Relaxed crystal structures

AuTi15O32 (C2/m), relaxed in r2SCANh:
{"group": "I2/m", "cell": {"a": 8.837, "b": 12.958, "c": 8.765, "beta": 95.23}, "sites": [["Au", "2a", 0, 0, 0], ["Ti", "2b", 0, 0.5, 0], ["Ti", "4i", 0.2541, 0, 0.2507], ["Ti", "4f", 0.25, 0.25, 0.75], ["Ti", "4h", 0.5, 0.247, 0], ["Ti", "8j", 0.1261, 0.2514, 0.1262], ["Ti", "4i", 0.3744, 0, 0.8732], ["Ti", "4i", 0.8738, 0, 0.3784], ["O", "4g", 0, 0.1543, 0], ["O", "8j", 0.2498, 0.1529, 0.2508], ["O", "4g", 0, 0.347, 0], ["O", "8j", 0.2485, 0.0972, 0.752], ["O", "4h", 0.5, 0.0989, 0], ["O", "4h", 0.5, 0.4031, 0], ["O", "4i", 0.2461, 0, 0.0361], ["O", "4i", 0.0318, 0, 0.2274], ["O", "4i", 0.473, 0, 0.2794], ["O", "4i", 0.2794, 0, 0.4752], ["O", "8j", 0.2777, 0.251, 0.9727], ["O", "8j", 0.9719, 0.2507, 0.277]]}

AuTi15O32 (P-1), relaxed in r2SCANh:
{"group": "P-1", "cell": {"a": 7.522, "b": 9.181, "c": 7.479, "alpha": 90.16, "beta": 75.4, "gamma": 90.44}, "sites": [["Au", "1a", 0, 0, 0], ["Ti", "2i", 0.2498, 0.9984, 0.2565], ["Ti", "1f", 0.5, 0, 0.5], ["Ti", "1c", 0, 0.5, 0], ["Ti", "2i", 0.2551, 0.5007, 0.2435], ["Ti", "1h", 0.5, 0.5, 0.5], ["Ti", "2i", 0.376, 0.2481, 0.8781], ["Ti", "2i", 0.6235, 0.2486, 0.1278], ["Ti", "2i", 0.8723, 0.2546, 0.377], ["Ti", "2i", 0.1255, 0.2551, 0.6215], ["O", "2i", 0.1521, 0.1551, 0.8464], ["O", "2i", 0.396, 0.1569, 0.0997], ["O", "2i", 0.6534, 0.1521, 0.3458], ["O", "2i", 0.9033, 0.1529, 0.5947], ["O", "2i", 0.1523, 0.6538, 0.8489], ["O", "2i", 0.4074, 0.6482, 0.0968], ["O", "2i", 0.6545, 0.652, 0.3469], ["O", "2i", 0.9025, 0.6526, 0.5984], ["O", "2i", 0.2492, 0.8943, 0.0355], ["O", "2i", 0.4742, 0.9018, 0.2782], ["O", "2i", 0.7198, 0.9022, 0.5262], ["O", "2i", 0.97, 0.903, 0.7714], ["O", "2i", 0.221, 0.4042, 0.027], ["O", "2i", 0.4702, 0.4033, 0.2794], ["O", "2i", 0.7219, 0.4017, 0.5265], ["O", "2i", 0.9717, 0.403, 0.7763]]}

AuTi15O32 (P-1), relaxed in r2SCAN:
{"group": "P-1", "cell": {"a": 7.543, "b": 9.216, "c": 7.5, "alpha": 90.17, "beta": 75.49, "gamma": 90.44}, "sites": [["Au", "1a", 0, 0, 0], ["Ti", "2i", 0.2497, 0.9985, 0.2569], ["Ti", "1f", 0.5, 0, 0.5], ["Ti", "1c", 0, 0.5, 0], ["Ti", "2i", 0.2553, 0.5007, 0.2434], ["Ti", "1h", 0.5, 0.5, 0.5], ["Ti", "2i", 0.3762, 0.2481, 0.8782], ["Ti", "2i", 0.6238, 0.2485, 0.1281], ["Ti", "2i", 0.8724, 0.2547, 0.3771], ["Ti", "2i", 0.1256, 0.2554, 0.6217], ["O", "2i", 0.1524, 0.1554, 0.846], ["O", "2i", 0.396, 0.1567, 0.0997], ["O", "2i", 0.6534, 0.152, 0.3459], ["O", "2i", 0.9033, 0.1528, 0.5947], ["O", "2i", 0.1522, 0.6538, 0.8491], ["O", "2i", 0.4072, 0.6482, 0.0969], ["O", "2i", 0.6543, 0.6519, 0.347], ["O", "2i", 0.9024, 0.6525, 0.5986], ["O", "2i", 0.2493, 0.8943, 0.0356], ["O", "2i", 0.4741, 0.9017, 0.2782], ["O", "2i", 0.7197, 0.9021, 0.5261], ["O", "2i", 0.9701, 0.9028, 0.771], ["O", "2i", 0.2211, 0.4041, 0.0267], ["O", "2i", 0.4703, 0.4032, 0.2793], ["O", "2i", 0.722, 0.4018, 0.5265], ["O", "2i", 0.9718, 0.403, 0.7762]]}

CuTi15O32 (C2/m), relaxed in r2SCANh:
{"group": "C2/m", "cell": {"a": 9.149, "b": 11.796, "c": 9.15, "beta": 90.03}, "sites": [["Cu", "2a", 0, 0, 0], ["Ti", "2b", 0, 0.5, 0], ["Ti", "2c", 0, 0, 0.5], ["Ti", "2d", 0, 0.5, 0.5], ["Ti", "4g", 0, 0.2477, 0], ["Ti", "4h", 0, 0.2515, 0.5], ["Ti", "8j", 0.2464, 0.125, 0.7524], ["Ti", "8j", 0.2478, 0.1239, 0.2476], ["O", "4i", 0.1519, 0, 0.1521], ["O", "4i", 0.1519, 0, 0.652], ["O", "4i", 0.3472, 0, 0.3473], ["O", "4i", 0.3478, 0, 0.8478], ["O", "8j", 0.0978, 0.125, 0.4022], ["O", "8j", 0.0977, 0.3751, 0.4023], ["O", "8j", 0.0979, 0.375, 0.9023], ["O", "8j", 0.0992, 0.1271, 0.9009], ["O", "8j", 0.1518, 0.2501, 0.1522], ["O", "8j", 0.1524, 0.2501, 0.6521]]}

Ti15WO32 (Fmmm), relaxed in r2SCANh:
{"group": "Fmmm", "cell": {"a": 11.808, "b": 12.971, "c": 13.01}, "sites": [["Ti", "4a", 0, 0, 0], ["Ti", "8c", 0, 0.25, 0.25], ["Ti", "8f", 0.25, 0.25, 0.25], ["Ti", "8g", 0.2515, 0, 0], ["Ti", "16n", 0.1252, 0, 0.2463], ["Ti", "16o", 0.1261, 0.2474, 0], ["W", "4b", 0, 0, 0.5], ["O", "8h", 0, 0.1525, 0], ["O", "8h", 0, 0.349, 0], ["O", "16k", 0.25, 0.0976, 0.25], ["O", "16m", 0, 0.0974, 0.2504], ["O", "16n", 0.1242, 0, 0.0973], ["O", "16n", 0.1278, 0, 0.4005], ["O", "16o", 0.2495, 0.3473, 0], ["O", "32p", 0.1249, 0.2496, 0.1525]]}

Ti15WO32 (Fmmm), no spin, relaxed in r2SCANh:
{"group": "Fmmm", "cell": {"a": 11.767, "b": 12.967, "c": 13.048}, "sites": [["Ti", "4a", 0, 0, 0], ["Ti", "8c", 0, 0.25, 0.25], ["Ti", "8f", 0.25, 0.25, 0.25], ["Ti", "8g", 0.2619, 0, 0], ["Ti", "16n", 0.1251, 0, 0.242], ["Ti", "16o", 0.1271, 0.2449, 0], ["W", "4b", 0, 0, 0.5], ["O", "8h", 0, 0.1537, 0], ["O", "8h", 0, 0.3518, 0], ["O", "16k", 0.25, 0.0984, 0.25], ["O", "16m", 0, 0.0983, 0.2479], ["O", "16n", 0.1245, 0, 0.0963], ["O", "16n", 0.1257, 0, 0.3958], ["O", "16o", 0.2491, 0.3469, 0], ["O", "32p", 0.1248, 0.2497, 0.3484]]}

HgTi15O32 (P-1), relaxed in r2SCANh:
{"group": "P-1", "cell": {"a": 7.511, "b": 9.291, "c": 7.517, "alpha": 90.73, "beta": 76.34, "gamma": 89.34}, "sites": [["Hg", "1a", 0, 0, 0], ["Ti", "2i", 0.2355, 0.9826, 0.2727], ["Ti", "1f", 0.5, 0, 0.5], ["Ti", "1c", 0, 0.5, 0], ["Ti", "2i", 0.2574, 0.5099, 0.238], ["Ti", "1h", 0.5, 0.5, 0.5], ["Ti", "2i", 0.3766, 0.2488, 0.8789], ["Ti", "2i", 0.6136, 0.2458, 0.1393], ["Ti", "2i", 0.8816, 0.2653, 0.3691], ["Ti", "2i", 0.1414, 0.262, 0.6183], ["O", "2i", 0.1725, 0.1715, 0.8267], ["O", "2i", 0.4073, 0.157, 0.0915], ["O", "2i", 0.6538, 0.1515, 0.3444], ["O", "2i", 0.9074, 0.1551, 0.5923], ["O", "2i", 0.1502, 0.654, 0.8492], ["O", "2i", 0.3968, 0.6511, 0.0989], ["O", "2i", 0.645, 0.6455, 0.356], ["O", "2i", 0.9024, 0.6505, 0.6036], ["O", "2i", 0.2301, 0.9008, 0.034], ["O", "2i", 0.4678, 0.8998, 0.2832], ["O", "2i", 0.7196, 0.9014, 0.5298], ["O", "2i", 0.9677, 0.901, 0.7693], ["O", "2i", 0.2244, 0.4062, 0.0244], ["O", "2i", 0.4718, 0.4031, 0.2762], ["O", "2i", 0.7238, 0.4025, 0.5276], ["O", "2i", 0.9754, 0.4049, 0.7757]]}

HgTi15O32 (C2/m), no spin, relaxed in r2SCANh:
{"group": "C2/m", "cell": {"a": 9.253, "b": 11.815, "c": 9.255, "beta": 89.63}, "sites": [["Hg", "2a", 0, 0, 0], ["Ti", "2b", 0, 0.5, 0], ["Ti", "2c", 0, 0, 0.5], ["Ti", "2d", 0, 0.5, 0.5], ["Ti", "4g", 0, 0.2539, 0], ["Ti", "4h", 0, 0.2471, 0.5], ["Ti", "8j", 0.2552, 0.125, 0.7447], ["Ti", "8j", 0.2538, 0.1247, 0.2544], ["O", "4i", 0.1717, 0, 0.1705], ["O", "4i", 0.1514, 0, 0.654], ["O", "4i", 0.3545, 0, 0.3541], ["O", "4i", 0.3458, 0, 0.8482], ["O", "8j", 0.0994, 0.1245, 0.4051], ["O", "8j", 0.0975, 0.3739, 0.4025], ["O", "8j", 0.0941, 0.3755, 0.9009], ["O", "8j", 0.0997, 0.1316, 0.901], ["O", "8j", 0.1552, 0.2496, 0.1543], ["O", "8j", 0.1496, 0.247, 0.6507]]}

Ti15TeO32 (Cm), relaxed in r2SCAN:
{"group": "Cm", "cell": {"a": 9.244, "b": 11.94, "c": 9.257, "beta": 90.42}, "sites": [["Ti", "2a", 0, 0, 0], ["Ti", "2a", 0.006, 0, 0.5024], ["Ti", "2a", 0.4968, 0, 0.5143], ["Ti", "4b", 0.0001, 0.2454, 0.011], ["Ti", "4b", 0.0062, 0.2526, 0.4942], ["Ti", "4b", 0.2448, 0.1274, 0.7523], ["Ti", "4b", 0.2525, 0.1232, 0.2531], ["Ti", "4b", 0.2546, 0.3766, 0.2559], ["Ti", "4b", 0.2625, 0.3704, 0.7426], ["Te", "2a", 0.5138, 0, 0.9898], ["O", "2a", 0.1545, 0, 0.3544], ["O", "2a", 0.1601, 0, 0.8502], ["O", "2a", 0.3418, 0, 0.1642], ["O", "2a", 0.3545, 0, 0.6552], ["O", "2a", 0.6553, 0, 0.3416], ["O", "2a", 0.6595, 0, 0.8378], ["O", "2a", 0.8481, 0, 0.1513], ["O", "2a", 0.8534, 0, 0.6501], ["O", "4b", 0.1008, 0.1214, 0.1009], ["O", "4b", 0.1012, 0.1245, 0.5997], ["O", "4b", 0.1037, 0.3752, 0.596], ["O", "4b", 0.1137, 0.3551, 0.1004], ["O", "4b", 0.1573, 0.2499, 0.3527], ["O", "4b", 0.1597, 0.2499, 0.844], ["O", "4b", 0.3526, 0.2494, 0.651], ["O", "4b", 0.3551, 0.2474, 0.1572], ["O", "4b", 0.4065, 0.1248, 0.4057], ["O", "4b", 0.4085, 0.1316, 0.9001], ["O", "4b", 0.4076, 0.3745, 0.4033], ["O", "4b", 0.4075, 0.3779, 0.9009]]}

Ti15TeO32 (P1), relaxed in r2SCAN:
{"group": "P1", "cell": {"a": 7.177, "b": 8.864, "c": 8.858, "alpha": 95.27, "beta": 73.69, "gamma": 73.7}, "sites": [["Te", "1a", 0.9988, 0.9932, 0.0068], ["Ti", "1a", -0.0026, 0.2506, 0.2611], ["Ti", "1a", -0.0037, 0.4995, 0.5032], ["Ti", "1a", 0.006, 0.7386, 0.7484], ["Ti", "1a", 0.5022, 0.1309, 0.6197], ["Ti", "1a", 0.5048, 0.3795, 0.8691], ["Ti", "1a", 0.5019, 0.6282, 0.1222], ["Ti", "1a", 0.5056, 0.8783, 0.371], ["Ti", "1a", 0.0051, 0.3749, 0.8723], ["Ti", "1a", 0.0053, 0.6129, 0.1281], ["Ti", "1a", 0.0056, 0.8691, 0.3846], ["Ti", "1a", 0.0054, 0.1254, 0.6229], ["Ti", "1a", 0.4969, 0.0076, 0.0018], ["Ti", "1a", 0.4924, 0.2574, 0.2522], ["Ti", "1a", 0.5004, 0.507, 0.4994], ["Ti", "1a", 0.5047, 0.7543, 0.7497], ["O", "1a", 0.9901, 0.1641, 0.8412], ["O", "1a", -0.0049, 0.403, 0.0984], ["O", "1a", -0.0014, 0.6516, 0.3489], ["O", "1a", -0.003, 0.9032, 0.5993], ["O", "1a", 0.9903, 0.844, 0.1609], ["O", "1a", -0.0057, 0.0978, 0.4048], ["O", "1a", -0.0008, 0.3502, 0.6496], ["O", "1a", -0.0037, 0.5976, 0.9042], ["O", "1a", 0.4891, 0.9733, 0.7832], ["O", "1a", 0.5099, 0.2211, 0.0285], ["O", "1a", 0.5, 0.4723, 0.2782], ["O", "1a", 0.5027, 0.72, 0.5254], ["O", "1a", 0.4901, 0.7796, 0.9745], ["O", "1a", 0.51, 0.0262, 0.2238], ["O", "1a", 0.499, 0.2768, 0.4741], ["O", "1a", 0.5044, 0.5223, 0.7203], ["O", "1a", 0.2068, 0.0915, 0.0969], ["O", "1a", 0.196, 0.329, 0.3289], ["O", "1a", 0.1958, 0.573, 0.5727], ["O", "1a", 0.2073, 0.8008, 0.8063], ["O", "1a", 0.8032, 0.916, 0.9209], ["O", "1a", 0.8029, 0.1787, 0.1832], ["O", "1a", 0.8031, 0.4271, 0.4266], ["O", "1a", 0.8024, 0.6718, 0.6718], ["O", "1a", 0.3016, 0.2995, 0.8015], ["O", "1a", 0.3012, 0.5471, 0.05], ["O", "1a", 0.3013, 0.8006, 0.3008], ["O", "1a", 0.3017, 0.0487, 0.5483], ["O", "1a", 0.6905, 0.7004, 0.2014], ["O", "1a", 0.6907, 0.9503, 0.4573], ["O", "1a", 0.6903, 0.2003, 0.7018], ["O", "1a", 0.6901, 0.4562, 0.9515]]}

Ti15TeO32 (Fmm2), relaxed in r2SCAN:
{"group": "Fmm2", "cell": {"a": 11.941, "b": 13.06, "c": 13.058}, "sites": [["Te", "4a", 0, 0, 1.0015], ["Ti", "4a", 0, 0, 0.4981], ["Ti", "8d", 0.2542, 0, 0.0004], ["Ti", "8c", 0, 0.2514, 0.2512], ["Ti", "8b", 0.25, 0.25, 0.2528], ["Ti", "16e", 0.1262, 0.2541, 0.0029], ["Ti", "8d", 0.1252, 0, 0.2517], ["Ti", "8d", 0.1259, 0, 0.7467], ["O", "8c", 0, 0.1595, 0.9944], ["O", "16e", 0.2497, 0.1528, 0.9964], ["O", "8c", 0, 0.3496, 0.0003], ["O", "8c", 0, 0.0961, 0.2432], ["O", "8c", 0, 0.0979, 0.7516], ["O", "16e", 0.2528, 0.098, 0.2537], ["O", "8d", 0.1489, 0, 0.1045], ["O", "8d", 0.1275, 0, 0.903], ["O", "8d", 0.378, 0, 0.0983], ["O", "8d", 0.3786, 0, 0.9013], ["O", "16e", 0.126, 0.2505, 0.1502], ["O", "16e", 0.1237, 0.2533, 0.8446]]}

Ti15TeO32 (Cm), relaxed in r2SCANh:
{"group": "Cm", "cell": {"a": 12.997, "b": 11.922, "c": 9.2, "beta": 134.9}, "sites": [["Ti", "2a", 0, 0, 0], ["Ti", "2a", 0.0026, 0, 0.5088], ["Ti", "2a", 0.4993, 0, 0.9975], ["Ti", "4b", 0.001, 0.25, 0.9982], ["Ti", "4b", 0.0082, 0.246, 0.5147], ["Ti", "4b", 0.2474, 0.1254, 0.5009], ["Ti", "4b", 0.2529, 0.1244, 0.0026], ["Ti", "4b", 0.2527, 0.3743, 0.5013], ["Ti", "4b", 0.2618, 0.372, 0.021], ["Te", "2a", 0.5114, 0, 0.5189], ["O", "2a", 0.1535, 0, 0.8061], ["O", "2a", 0.1584, 0, 0.3129], ["O", "2a", 0.3362, 0, 0.1838], ["O", "2a", 0.3534, 0, 0.7039], ["O", "2a", 0.6509, 0, 0.3166], ["O", "2a", 0.6566, 0, 0.8241], ["O", "2a", 0.8435, 0, 0.7002], ["O", "2a", 0.8523, 0, 0.2044], ["O", "4b", 0.0949, 0.1236, 0.0008], ["O", "4b", 0.1017, 0.1219, 0.5065], ["O", "4b", 0.1021, 0.3763, 0.0147], ["O", "4b", 0.1108, 0.3494, 0.5112], ["O", "4b", 0.1529, 0.2504, 0.8136], ["O", "4b", 0.1607, 0.2471, 0.3128], ["O", "4b", 0.3475, 0.2494, 0.202], ["O", "4b", 0.3566, 0.2469, 0.7043], ["O", "4b", 0.4036, 0.126, 0.0064], ["O", "4b", 0.4046, 0.3739, 0.0087], ["O", "4b", 0.4049, 0.3787, 0.5066], ["O", "4b", 0.4087, 0.1266, 0.51]]}

Ti15TeO32 (Pm), relaxed in r2SCANh:
{"group": "Pm", "cell": {"a": 7.59, "b": 7.573, "c": 9.662, "beta": 91.01}, "sites": [["Ti", "1a", 0, 0, 0], ["Ti", "1a", 0.2453, 0, 0.7512], ["Ti", "1a", 0.498, 0, 0.0027], ["Ti", "1a", 0.7453, 0, 0.7519], ["Ti", "1b", 0.2397, 0.5, 0.7549], ["Ti", "1b", 0.4975, 0.5, 0.0073], ["Ti", "1b", 0.9979, 0.5, 0.0138], ["Ti", "2c", 0.0007, 0.2463, 0.2511], ["Ti", "2c", 0.2536, 0.2505, 0.5024], ["Ti", "2c", 0.4933, 0.2503, 0.2508], ["Ti", "2c", 0.7543, 0.2415, 0.4885], ["Te", "1b", 0.7489, 0.5, 0.7418], ["O", "1a", 0.2487, 0, 0.9573], ["O", "1a", 0.2596, 0, 0.546], ["O", "1a", 0.4962, 0, 0.7945], ["O", "1a", 0.498, 0, 0.2087], ["O", "1a", 0.7435, 0, 0.5308], ["O", "1a", 0.7471, 0, 0.9549], ["O", "1a", 0.9972, 0, 0.7972], ["O", "1a", 0.9997, 0, 0.2087], ["O", "1b", 0.0012, 0.5, 0.2128], ["O", "1b", 0.2324, 0.5, 0.9677], ["O", "1b", 0.2478, 0.5, 0.5464], ["O", "1b", 0.4678, 0.5, 0.8111], ["O", "1b", 0.4908, 0.5, 0.2133], ["O", "1b", 0.7399, 0.5, 0.9778], ["O", "1b", 0.7698, 0.5, 0.5343], ["O", "1b", 0.992, 0.5, 0.8008], ["O", "2c", 0.0037, 0.2421, 0.4547], ["O", "2c", 0.239, 0.2494, 0.7067], ["O", "2c", 0.2487, 0.2467, 0.295], ["O", "2c", 0.4927, 0.2481, 0.0475], ["O", "2c", 0.5006, 0.2568, 0.4571], ["O", "2c", 0.7485, 0.2484, 0.2902], ["O", "2c", 0.7605, 0.2371, 0.695], ["O", "2c", 0.9952, 0.2469, 0.0474]]}

Ti15TeO32 (Fmm2), relaxed in r2SCANh:
{"group": "Fmm2", "cell": {"a": 12.999, "b": 13.031, "c": 11.906}, "sites": [["Te", "4a", 0, 0, 0.996], ["Ti", "4a", 0, 0, 0.25], ["Ti", "4a", 0, 0, 0.4971], ["Ti", "4a", 0, 0, 0.7431], ["Ti", "8b", 0.25, 0.25, 0], ["Ti", "8b", 0.25, 0.25, 0.25], ["Ti", "8c", 0, 0.2542, 0.123], ["Ti", "8c", 0, 0.2544, 0.8707], ["Ti", "8d", 0.2523, 0, 0.1275], ["Ti", "8d", 0.253, 0, 0.8763], ["O", "8c", 0, 0.1599, 0.9963], ["O", "8c", 0, 0.1529, 0.246], ["O", "8c", 0, 0.1503, 0.4964], ["O", "8c", 0, 0.1529, 0.7468], ["O", "16e", 0.2459, 0.0971, -0.0032], ["O", "16e", 0.2502, 0.098, 0.2468], ["O", "8d", 0.1005, 0, 0.1344], ["O", "8d", 0.0985, 0, 0.3748], ["O", "8d", 0.0983, 0, 0.6187], ["O", "8d", 0.1005, 0, 0.8594], ["O", "16e", 0.1527, 0.2519, 0.1212], ["O", "16e", 0.1527, 0.2481, 0.3716]]}
